Relaxed crystal structures

In2BP3O12 (P63/m), relaxed in r2SCANh:
{"group": "P6_3/m", "cell": {"a": 8.196, "c": 7.782}, "sites": [["In", "4f", "1/3", "2/3", 0.0448], ["B", "2a", 0, 0, 0.25], ["P", "6h", 0.3502, 0.0414, 0.25], ["O", "6h", 0.06, 0.1873, 0.25], ["O", "6h", 0.1252, 0.5126, 0.25], ["O", "12i", 0.1538, 0.7336, 0.5869]]}

Al2BP3O12 (P63/m), relaxed in r2SCANh:
{"group": "P6_3/m", "cell": {"a": 7.906, "c": 7.102}, "sites": [["Al", "4f", "1/3", "2/3", 0.055], ["B", "2a", 0, 0, 0.25], ["P", "6h", 0.3682, 0.0467, 0.25], ["O", "6h", 0.0517, 0.1906, 0.25], ["O", "6h", 0.1341, 0.5274, 0.25], ["O", "12i", 0.1643, 0.7179, 0.5731]]}

In2BAs3O12 (P63/m), relaxed in r2SCANh:
{"group": "P6_3/m", "cell": {"a": 8.435, "c": 7.969}, "sites": [["In", "4f", "1/3", "2/3", 0.0498], ["B", "2a", 0, 0, 0.25], ["As", "6h", 0.3513, 0.0468, 0.25], ["O", "6h", 0.0701, 0.1845, 0.25], ["O", "6h", 0.1279, 0.5225, 0.25], ["O", "12i", 0.1681, 0.7472, 0.5754]]}

Ga2BP3O12 (P63/m), relaxed in r2SCANh:
{"group": "P6_3/m", "cell": {"a": 7.959, "c": 7.269}, "sites": [["Ga", "4f", "1/3", "2/3", 0.0508], ["B", "2a", 0, 0, 0.25], ["P", "6h", 0.3631, 0.0456, 0.25], ["O", "6h", 0.0563, 0.191, 0.25], ["O", "6h", 0.1289, 0.5255, 0.25], ["O", "12i", 0.1624, 0.726, 0.5761]]}

Ga2BAs3O12 (P63/m), relaxed in r2SCANh:
{"group": "P6_3/m", "cell": {"a": 8.176, "c": 7.469}, "sites": [["Ga", "4f", "1/3", "2/3", 0.0555], ["B", "2a", 0, 0, 0.25], ["As", "6h", 0.364, 0.051, 0.25], ["O", "6h", 0.0684, 0.1891, 0.25], ["O", "6h", 0.1318, 0.5366, 0.25], ["O", "12i", 0.1795, 0.7439, 0.5654]]}
